Relaxed structures: Pa-3 PdSb2(100) on Fm-3m RbH(100)

2 cells of PdSb2(100) on 5 of RbH(100), with [01-1] along [01-3]; the film is strained by +2.6% and +2.6% in the plane and −2.2% along its normal. The learned potential PET-MAD placed the film on the substrate, for up to three pairs of terminations. DFT then relaxed up to 6 Å on each side of the interface, with the rest of the substrate held and the rest of the film rigid, and the same atoms of each slab alone.

The interface (35 H, 16 Pd, 35 Rb and 32 Sb atoms), relaxed in r2SCAN+rVV10:
118
Lattice="4.2148 8.4297 0 -8.4297 4.2148 0 0 0 44.8" pbc="T T F"
H -2.113 2.103 6.738
Rb -4.216 4.213 6.664
Rb -0.001 4.213 6.664
H -6.328 6.318 6.738
H -2.113 6.318 6.738
H 2.102 6.318 6.738
Rb -4.216 8.428 6.664
Rb -0.001 8.428 6.664
Rb 4.214 8.428 6.664
H -2.113 10.533 6.738
H -0.002 0.002 9.629
Rb -2.098 2.116 9.644
H -4.217 4.217 9.629
H -0.002 4.217 9.629
Rb -6.313 6.33 9.644
Rb -2.098 6.331 9.644
Rb 2.117 6.331 9.644
H -4.217 8.431 9.629
H -0.002 8.431 9.629
Rb -2.098 10.545 9.644
Rb 0 0 12.624
H -2.107 2.107 12.624
Rb -4.215 4.215 12.624
Rb 0 4.215 12.624
H -6.322 6.322 12.624
H -2.107 6.322 12.624
H 2.107 6.322 12.624
Rb -4.215 8.43 12.624
Rb 0 8.43 12.624
H -2.107 10.537 12.624
H 0 0 15.604
Rb -2.107 2.107 15.604
H -4.215 4.215 15.604
H 0 4.215 15.604
Rb -6.322 6.322 15.604
Rb -2.107 6.322 15.604
Rb 2.107 6.322 15.604
H -4.215 8.43 15.604
H 0 8.43 15.604
Rb -2.107 10.537 15.604
Rb 0 0 18.585
H -2.107 2.107 18.585
Rb -4.215 4.215 18.585
Rb 0 4.215 18.585
H -6.322 6.322 18.585
H -2.107 6.322 18.585
H 2.107 6.322 18.585
Rb -4.215 8.43 18.585
Rb 0 8.43 18.585
H -2.107 10.537 18.585
Rb -2.082 2.102 21.519
Rb -6.337 6.314 21.521
Rb -2.083 6.368 21.509
Rb 2.124 6.362 21.508
H -4.205 8.456 21.529
H 0.001 0.022 21.625
H -4.144 4.219 21.644
H -0.029 4.211 21.593
H 0.05 8.487 21.61
Rb -2.064 10.572 21.58
H -6.453 6.416 24.347
H 2.16 6.43 24.333
H -2.118 6.328 24.356
Rb -4.264 8.462 24.401
Rb 0.117 4.42 24.543
H -1.846 10.549 24.473
Rb -4.347 4.614 24.718
Rb -0.069 8.289 24.748
Rb -3.954 12.315 24.94
H -1.229 1.946 25.777
Sb -0.714 2.244 27.476
Sb -4.222 2.456 27.636
Sb 2.127 4.608 27.675
Sb -2.711 8.583 27.678
Pd -6.57 6.257 28.194
Pd -2.342 4.184 28.282
Pd -4.407 10.502 28.328
Pd -0.2 8.355 28.385
Sb -6.587 3.667 28.745
Sb 2.396 8.332 28.717
Sb -0.287 5.75 28.764
Sb -3.991 6.222 28.753
Sb -3.311 2.862 30.535
Sb 0.385 2.491 30.559
Sb -1.802 8.817 30.577
Sb -5.427 9.176 30.559
Pd -1.634 0.846 31.24
Pd -5.9 3.017 31.283
Pd 0.422 5.113 31.298
Pd -3.776 7.13 31.291
Sb -2.181 5.089 31.973
Sb -5.873 5.594 32.004
Sb 0.481 7.713 31.952
Sb -4.295 11.433 31.966
Sb -1.089 1.958 33.674
Sb -4.756 2.437 33.67
Sb 1.566 4.545 33.67
Sb -3.197 8.281 33.674
Pd -2.648 4.003 34.395
Pd -6.888 6.19 34.395
Pd -0.566 8.297 34.395
Pd -4.755 10.325 34.395
Sb -7.012 3.603 35.17
Sb -0.69 5.711 35.17
Sb -4.298 5.998 35.176
Sb 2.024 8.105 35.176
Sb 1.073 2.712 36.934
Sb -2.579 3.126 36.934
Sb -1.035 9.034 36.934
Sb -4.687 9.448 36.934
Pd -0.963 1.06 37.248
Pd -5.199 3.226 37.241
Pd 1.123 5.333 37.241
Pd -3.07 7.382 37.248
Sb -1.382 5.494 38.104
Sb -4.98 5.747 38.103
Sb 1.342 7.854 38.103
Sb -3.489 11.816 38.104

The strained slab of Pa-3 PdSb2(100) alone (16 Pd and 32 Sb atoms), relaxed in r2SCAN+rVV10:
48
Lattice="4.2148 8.4297 0 -8.4297 4.2148 0 0 0 24" pbc="T T F"
Sb -0.469 2.306 6.771
Sb -4.049 2.512 6.771
Sb 2.273 4.62 6.771
Sb -2.576 8.629 6.771
Pd -2.168 4.184 7.574
Pd -6.39 6.312 7.574
Pd -0.068 8.42 7.574
Pd -4.276 10.507 7.574
Sb -6.436 3.688 7.896
Sb -0.114 5.796 7.896
Sb -3.78 6.256 7.897
Sb 2.542 8.364 7.897
Sb 0.317 2.488 9.693
Sb -3.312 2.839 9.693
Sb -1.791 8.81 9.693
Sb -5.42 9.161 9.693
Pd -5.897 3.005 10.435
Pd 0.425 5.112 10.435
Pd -3.759 7.127 10.436
Pd 2.563 9.234 10.436
Sb -2.188 5.08 11.124
Sb -5.868 5.585 11.124
Sb 0.454 7.692 11.125
Sb -4.295 11.403 11.124
Sb -1.141 1.931 12.836
Sb -4.808 2.41 12.832
Sb 1.514 4.518 12.832
Sb -3.249 8.254 12.836
Pd -2.7 3.976 13.557
Pd -6.94 6.163 13.558
Pd -0.618 8.27 13.558
Pd -4.807 10.298 13.557
Sb -7.064 3.576 14.332
Sb -0.741 5.684 14.332
Sb -4.35 5.971 14.339
Sb 1.972 8.078 14.339
Sb 1.021 2.685 16.097
Sb -2.631 3.099 16.096
Sb -1.087 9.007 16.097
Sb -4.739 9.421 16.096
Pd -1.015 1.032 16.41
Pd -5.251 3.199 16.403
Pd 1.072 5.306 16.403
Pd -3.122 7.355 16.41
Sb -1.434 5.467 17.266
Sb -5.032 5.72 17.265
Sb 1.29 7.827 17.265
Sb -3.541 11.789 17.266
